Relaxed structures from a DFT study of BCl3 adsorbed on bare NiAl(110)

They can include metastable forms and reference structures, such as a clean host or a free molecule. Learned potentials proposed many of the starting structures, and made any amorphous part.

A slab (Al32BCl3Ni32), relaxed in r2SCAN+rVV10 with the first 32 atoms held:
68
Lattice="11.4299 0 0 -5.7149 8.0822 0 0 0 27" pbc="T T F"
Al 1.429 0 5
Al 4.286 0 5
Al 7.144 0 5
Al 10.001 0 5
Ni 0 2.021 5
Ni 2.857 2.021 5
Ni 5.715 2.021 5
Ni 8.572 2.021 5
Al -1.429 4.041 5
Al 1.429 4.041 5
Al 4.286 4.041 5
Al 7.144 4.041 5
Ni -2.857 6.062 5
Ni 0 6.062 5
Ni 2.857 6.062 5
Ni 5.715 6.062 5
Ni 0 0 7.021
Ni 2.857 0 7.021
Ni 5.715 0 7.021
Ni 8.572 0 7.021
Al -1.429 2.021 7.021
Al 1.429 2.021 7.021
Al 4.286 2.021 7.021
Al 7.144 2.021 7.021
Ni -2.857 4.041 7.021
Ni 0 4.041 7.021
Ni 2.857 4.041 7.021
Ni 5.715 4.041 7.021
Al -4.286 6.062 7.021
Al -1.429 6.062 7.021
Al 1.429 6.062 7.021
Al 4.286 6.062 7.021
Al 7.143 0.006 9.023
Al 10.002 0.003 9.036
Ni 2.858 2.012 9.005
Ni 5.704 2.024 9.004
Al 1.449 4.041 9.01
Al 4.274 4.042 9.024
Al 7.135 4.043 9.037
Ni -0.009 6.06 9.048
Ni 2.858 6.072 9.004
Ni 5.706 6.059 9.01
Al -4.288 8.078 9.021
Al -1.43 8.081 9.037
Ni -0.008 2.024 9.054
Ni 8.588 2.04 9.057
Al -1.426 4.042 9.053
Ni -2.843 6.046 9.055
Ni 0.006 0.007 10.929
Ni 8.566 0.018 10.924
Ni 0.087 4.044 10.891
Ni 2.86 4.042 10.938
Ni 5.654 4.039 10.918
Ni -2.867 8.065 10.922
Ni 0.006 8.075 10.927
Ni -2.859 4.043 11.005
Al 1.462 2.005 11.135
Al 4.276 2.001 11.145
Al 7.115 2.019 11.106
Al 1.462 6.076 11.13
Al 4.28 6.081 11.146
Al 7.118 6.066 11.109
Al 10 2.019 11.271
Al -1.433 6.063 11.27
B -2.594 4.051 13.008
Cl -1.485 2.503 13.6
Cl -1.479 5.592 13.602
Cl 7.366 4.053 14.077

A slab (Al32BCl3Ni32), relaxed in r2SCAN+rVV10 with the first 32 atoms held:
68
Lattice="11.4299 0 0 -5.7149 8.0822 0 0 0 27" pbc="T T F"
Al 1.429 0 5
Al 4.286 0 5
Al 7.144 0 5
Al 10.001 0 5
Ni 0 2.021 5
Ni 2.857 2.021 5
Ni 5.715 2.021 5
Ni 8.572 2.021 5
Al -1.429 4.041 5
Al 1.429 4.041 5
Al 4.286 4.041 5
Al 7.144 4.041 5
Ni -2.857 6.062 5
Ni 0 6.062 5
Ni 2.857 6.062 5
Ni 5.715 6.062 5
Ni 0 0 7.021
Ni 2.857 0 7.021
Ni 5.715 0 7.021
Ni 8.572 0 7.021
Al -1.429 2.021 7.021
Al 1.429 2.021 7.021
Al 4.286 2.021 7.021
Al 7.144 2.021 7.021
Ni -2.857 4.041 7.021
Ni 0 4.041 7.021
Ni 2.857 4.041 7.021
Ni 5.715 4.041 7.021
Al -4.286 6.062 7.021
Al -1.429 6.062 7.021
Al 1.429 6.062 7.021
Al 4.286 6.062 7.021
Al 1.428 0.001 9.042
Al 4.287 0 9.041
Al 7.144 -0.001 9.042
Al 10.001 0 9.041
Ni 0 2.021 9.014
Ni 2.857 2.021 9.013
Ni 5.715 2.02 9.012
Ni 8.572 2.021 9.014
Al -1.429 4.041 9.042
Al 1.428 4.041 9.043
Al 4.287 4.041 9.044
Al 7.143 4.041 9.04
Ni -2.858 6.062 9.013
Ni 0 6.062 9.014
Ni 2.857 6.062 9.014
Ni 5.714 6.062 9.012
Ni -0.001 0 10.947
Ni 2.859 -0.001 10.946
Ni 5.714 -0.001 10.947
Ni 8.574 0 10.946
Ni -0.001 4.041 10.948
Ni 2.857 4.041 10.946
Ni 8.567 4.041 10.944
Ni 5.722 4.041 10.951
Al -1.428 2.021 11.141
Al 1.429 2.02 11.144
Al 4.286 2.019 11.139
Al 7.144 2.017 11.137
Al -4.287 6.065 11.138
Al -1.429 6.06 11.141
Al 1.43 6.062 11.143
Al 4.286 6.063 11.141
Cl 5.265 4.011 14.7
B 7.003 4.042 14.746
Cl 7.9 2.549 14.781
Cl -3.584 5.566 14.778

A slab (Al32BCl3Ni32), relaxed in rev-vdW-DF2 with the first 32 atoms held:
68
Lattice="11.5225 0 0 -5.7612 8.1476 0 0 0 27.2187" pbc="T T F"
Al 1.441 0 5.04
Al 4.321 0 5.04
Al 7.202 0 5.04
Al 10.082 0 5.04
Ni 0 2.037 5.04
Ni 2.88 2.037 5.04
Ni 5.761 2.037 5.04
Ni 8.641 2.037 5.04
Al -1.441 4.074 5.04
Al 1.441 4.074 5.04
Al 4.321 4.074 5.04
Al 7.202 4.074 5.04
Ni -2.88 6.111 5.04
Ni 0 6.111 5.04
Ni 2.88 6.111 5.04
Ni 5.761 6.111 5.04
Ni 0 0 7.078
Ni 2.88 0 7.078
Ni 5.761 0 7.078
Ni 8.641 0 7.078
Al -1.441 2.037 7.078
Al 1.441 2.037 7.078
Al 4.321 2.037 7.078
Al 7.202 2.037 7.078
Ni -2.88 4.074 7.078
Ni 0 4.074 7.078
Ni 2.88 4.074 7.078
Ni 5.761 4.074 7.078
Al -4.321 6.111 7.078
Al -1.441 6.111 7.078
Al 1.441 6.111 7.078
Al 4.321 6.111 7.078
Al 1.439 0.005 9.099
Al 4.323 0.003 9.11
Ni -0.011 2.039 9.075
Ni 5.756 2.041 9.12
Ni 8.642 2.026 9.077
Ni 2.895 2.056 9.126
Al -1.454 4.074 9.098
Al 1.432 4.075 9.114
Al 4.323 4.074 9.127
Al 7.226 4.073 9.083
Ni -2.88 6.122 9.075
Ni -0.009 6.108 9.081
Ni 2.893 6.092 9.126
Ni 5.755 6.107 9.114
Al 1.438 8.142 9.097
Al 4.32 8.145 9.113
Ni 2.876 0.017 11.016
Ni 5.765 0.006 11.023
Ni -2.878 4.074 11.032
Ni -0.065 4.07 11.008
Ni 5.848 4.077 10.975
Ni 2.872 8.13 11.015
Ni 5.765 8.14 11.021
Ni 2.884 4.073 11.099
Al 1.414 2.035 11.207
Al 7.231 2.021 11.239
Al 10.07 2.017 11.249
Al -4.291 6.124 11.233
Al -1.447 6.129 11.25
Al 1.415 6.113 11.21
Al 4.324 2.035 11.363
Al 4.319 6.11 11.361
B 3.143 4.075 13.123
Cl 4.237 2.529 13.721
Cl 4.236 5.622 13.722
Cl 1.641 4.074 14.164

A slab (Al32BCl3Ni32), relaxed in vdW-DF2 with the first 32 atoms held:
68
Lattice="11.7522 0 0 -5.8761 8.3101 0 0 0 27.7614" pbc="T T F"
Al 1.469 0 5.141
Al 4.407 0 5.141
Al 7.346 0 5.141
Al 10.283 0 5.141
Ni 0 2.078 5.141
Ni 2.938 2.078 5.141
Ni 5.876 2.078 5.141
Ni 8.814 2.078 5.141
Al -1.469 4.155 5.141
Al 1.469 4.155 5.141
Al 4.407 4.155 5.141
Al 7.346 4.155 5.141
Ni -2.938 6.233 5.141
Ni 0 6.233 5.141
Ni 2.938 6.233 5.141
Ni 5.876 6.233 5.141
Ni 0 0 7.219
Ni 2.938 0 7.219
Ni 5.876 0 7.219
Ni 8.814 0 7.219
Al -1.469 2.078 7.219
Al 1.469 2.078 7.219
Al 4.407 2.078 7.219
Al 7.346 2.078 7.219
Ni -2.938 4.155 7.219
Ni 0 4.155 7.219
Ni 2.938 4.155 7.219
Ni 5.876 4.155 7.219
Al -4.407 6.233 7.219
Al -1.469 6.233 7.219
Al 1.469 6.233 7.219
Al 4.407 6.233 7.219
Ni -0.009 2.08 9.242
Ni 8.815 2.065 9.246
Ni -2.937 6.245 9.244
Ni -0.007 6.228 9.248
Al 1.467 0.002 9.29
Al 4.41 0.002 9.296
Ni 2.951 2.098 9.303
Ni 5.869 2.085 9.284
Al -1.484 4.155 9.285
Al 1.468 4.156 9.315
Al 4.394 4.155 9.343
Al 7.375 4.154 9.267
Ni 2.951 6.211 9.303
Ni 5.868 6.225 9.278
Al 1.467 8.307 9.287
Al 4.407 8.307 9.299
Ni 2.941 0.018 11.248
Ni -0.077 4.15 11.238
Ni 5.979 4.158 11.198
Ni 2.938 8.291 11.247
Ni 5.873 0.009 11.256
Ni -2.932 4.155 11.267
Ni 5.872 8.299 11.256
Al 1.433 2.067 11.422
Ni 2.922 4.152 11.408
Al 1.435 6.243 11.424
Al 7.379 2.059 11.467
Al 10.27 2.058 11.488
Al -4.373 6.248 11.463
Al -1.476 6.25 11.487
Al 4.422 2.067 11.616
Al 4.417 6.239 11.615
B 3.16 4.149 13.471
Cl 4.318 2.565 14.033
Cl 4.311 5.739 14.034
Cl 1.703 4.144 14.576
